Relaxed structures: P42/mnm SnO2(100) on Imm2 SrSi6N8(100)

3 cells of SnO2(100) on 1 of SrSi6N8(100), with [010] along [001]; the film is strained by +1.1% and −3.6% in the plane and +1.3% along its normal. The learned potential PET-MAD placed the film on the substrate, for up to three pairs of terminations. DFT then relaxed up to 6 Å on each side of the interface, with the rest of the substrate held and the rest of the film rigid, and the same atoms of each slab alone.

The interface (40 N, 48 O, 30 Si, 24 Sn and 5 Sr atoms), relaxed in r2SCAN+rVV10:
147
Lattice="4.8067 0 0 0 9.2684 0 0 0 53.76" pbc="T T F"
N 0.351 4.637 7.428
N 3.149 2.546 8.246
Si 4.588 3.321 8.22
Si 4.583 5.946 8.226
N 3.149 6.727 8.247
Si 2.374 3.364 9.522
Si 2.373 5.908 9.522
N 0.699 2.849 9.609
N 0.699 6.42 9.612
Sr 4.745 9.264 9.885
N 3.056 2.812 11.066
N 3.057 6.452 11.069
Si 4.763 3.138 11.214
Si 4.765 6.125 11.217
N 2.616 9.266 11.246
N 0.305 4.631 11.871
Si 2.351 1.507 11.962
Si 2.351 7.758 11.962
N 0.641 1.814 12.118
N 0.641 7.451 12.121
Si 4.715 1.177 13.557
N 3.054 1.702 13.557
Sr 2.403 4.634 13.557
N 3.054 7.567 13.557
Si 4.715 8.091 13.557
N 0.646 1.829 14.988
N 0.646 7.439 14.988
Si 2.349 1.487 15.156
N 0.268 4.634 15.194
Si 2.349 7.781 15.156
N 2.671 0 15.851
Si 4.753 3.147 15.888
Si 4.753 6.121 15.888
N 3.05 2.805 16.057
N 3.05 6.463 16.057
Sr 0 0 17.488
N 0.65 2.933 17.488
Si 2.312 3.457 17.488
Si 2.312 5.812 17.488
N 0.65 6.336 17.488
N 3.05 2.805 18.919
N 3.05 6.463 18.919
N 2.671 0 19.126
Si 4.753 3.147 19.088
Si 4.753 6.121 19.088
Si 2.349 1.487 19.82
N 0.268 4.634 19.782
Si 2.349 7.781 19.82
N 0.646 1.829 19.988
N 0.646 7.439 19.988
Si 4.715 1.177 21.42
N 3.054 1.702 21.42
Sr 2.403 4.634 21.42
N 3.054 7.567 21.42
Si 4.715 8.091 21.42
N 0.658 1.843 22.821
N 0.658 7.426 22.821
Si 2.346 1.476 23.034
N 0.174 4.634 22.954
Si 2.346 7.792 23.034
Si 4.744 3.153 23.694
Si 4.744 6.115 23.694
N 2.654 0 23.764
N 3.062 2.766 23.976
N 3.062 6.503 23.976
N 0.652 2.967 25.26
N 0.652 6.301 25.26
Si 2.309 3.471 25.364
Si 2.309 5.797 25.365
Sr 0.051 0 25.559
Si 4.799 3.122 26.853
Si 4.8 6.146 26.853
N 3.056 3.07 26.963
N 3.056 6.198 26.963
O 2.901 -0.001 27.221
N 0.552 4.633 27.421
O 0.529 1.735 27.48
O 0.529 7.532 27.48
Sn 2.335 1.514 28.427
Sn 2.335 7.753 28.427
Sn 2.343 4.634 28.483
O 1.541 -0.001 29.531
O 1.643 3.073 29.564
O 1.644 6.194 29.565
O 3.897 1.555 29.815
O 3.93 4.633 29.806
O 3.896 7.711 29.815
Sn 4.768 -0.001 30.827
Sn 4.794 3.079 30.844
Sn 4.794 6.187 30.844
O 0.84 1.538 31.84
O 0.851 4.633 31.824
O 0.84 7.729 31.84
O 3.275 3.09 32.247
O 3.275 6.175 32.247
O 3.266 9.267 32.242
Sn 2.372 1.543 33.227
Sn 2.372 4.632 33.227
Sn 2.372 7.722 33.227
O 1.467 0.003 34.203
O 1.467 3.092 34.203
O 1.467 6.182 34.203
O 3.87 1.548 34.659
O 3.87 4.637 34.659
O 3.87 7.727 34.659
Sn 4.776 3.088 35.634
Sn 4.776 6.178 35.634
Sn 4.776 9.267 35.634
O 0.877 1.539 36.608
O 0.877 4.629 36.608
O 0.877 7.718 36.608
O 3.28 3.083 37.067
O 3.28 6.173 37.067
O 3.28 9.262 37.067
Sn 2.372 1.543 38.04
Sn 2.372 4.632 38.04
Sn 2.372 7.722 38.04
O 1.467 0.003 39.016
O 1.467 3.092 39.016
O 1.467 6.182 39.016
O 3.87 1.548 39.472
O 3.87 4.637 39.472
O 3.87 7.727 39.472
Sn 4.776 3.088 40.447
Sn 4.776 6.178 40.447
Sn 4.776 9.267 40.447
O 0.902 1.543 41.389
O 0.902 4.633 41.389
O 0.902 7.722 41.389
O 3.312 3.088 41.915
O 3.312 6.178 41.915
O 3.312 9.267 41.915
Sn 2.362 1.543 42.851
Sn 2.362 4.633 42.851
Sn 2.362 7.722 42.851
O 1.374 3.088 43.754
O 1.374 6.178 43.754
O 1.374 9.267 43.754
O 3.704 1.543 44.405
O 3.704 4.632 44.405
O 3.704 7.721 44.405
Sn 0.012 3.088 45.273
Sn 0.012 6.177 45.273
Sn 0.012 9.267 45.273
O 0.621 1.543 46.339
O 0.621 4.632 46.339
O 0.621 7.721 46.339

The strained slab of P42/mnm SnO2(100) alone (48 O and 24 Sn atoms), relaxed in r2SCAN+rVV10:
72
Lattice="4.8067 0 0 0 9.2684 0 0 0 33.6" pbc="T T F"
O 3.026 3.086 7.309
O 3.026 6.176 7.309
O 3.026 9.265 7.309
Sn 2.415 1.542 8.374
Sn 2.414 4.631 8.374
Sn 2.414 7.721 8.374
O 1.29 3.086 9.237
O 1.29 6.176 9.237
O 1.29 9.265 9.237
O 3.771 1.542 9.889
O 3.77 4.631 9.889
O 3.77 7.72 9.889
Sn 4.761 3.086 10.791
Sn 4.761 6.176 10.791
Sn 4.761 9.265 10.791
O 0.901 1.542 11.729
O 0.901 4.631 11.729
O 0.901 7.721 11.729
O 3.3 3.086 12.25
O 3.3 6.175 12.25
O 3.3 9.265 12.25
Sn 2.366 1.541 13.192
Sn 2.366 4.63 13.192
Sn 2.366 7.72 13.192
O 1.46 0 14.168
O 1.46 3.09 14.168
O 1.46 6.179 14.168
O 3.864 1.546 14.624
O 3.864 4.635 14.624
O 3.864 7.724 14.624
Sn 4.77 3.086 15.599
Sn 4.77 6.176 15.599
Sn 4.77 9.265 15.599
O 0.871 1.537 16.573
O 0.871 4.626 16.573
O 0.871 7.716 16.573
O 3.273 3.081 17.032
O 3.273 6.171 17.032
O 3.273 9.26 17.032
Sn 2.366 1.541 18.006
Sn 2.366 4.63 18.006
Sn 2.366 7.72 18.006
O 1.46 0 18.981
O 1.46 3.09 18.981
O 1.46 6.179 18.981
O 3.864 1.546 19.438
O 3.864 4.635 19.438
O 3.864 7.724 19.438
Sn 4.77 3.086 20.413
Sn 4.77 6.176 20.413
Sn 4.77 9.265 20.413
O 0.896 1.541 21.355
O 0.896 4.631 21.355
O 0.896 7.72 21.355
O 3.306 3.086 21.88
O 3.306 6.175 21.88
O 3.306 9.265 21.88
Sn 2.356 1.541 22.816
Sn 2.356 4.63 22.816
Sn 2.356 7.72 22.816
O 1.367 3.086 23.719
O 1.367 6.176 23.719
O 1.367 9.265 23.719
O 3.697 1.54 24.371
O 3.697 4.63 24.371
O 3.697 7.719 24.371
Sn 0.006 3.085 25.238
Sn 0.006 6.175 25.238
Sn 0.006 9.264 25.238
O 0.614 1.54 26.305
O 0.614 4.63 26.305
O 0.614 7.719 26.305
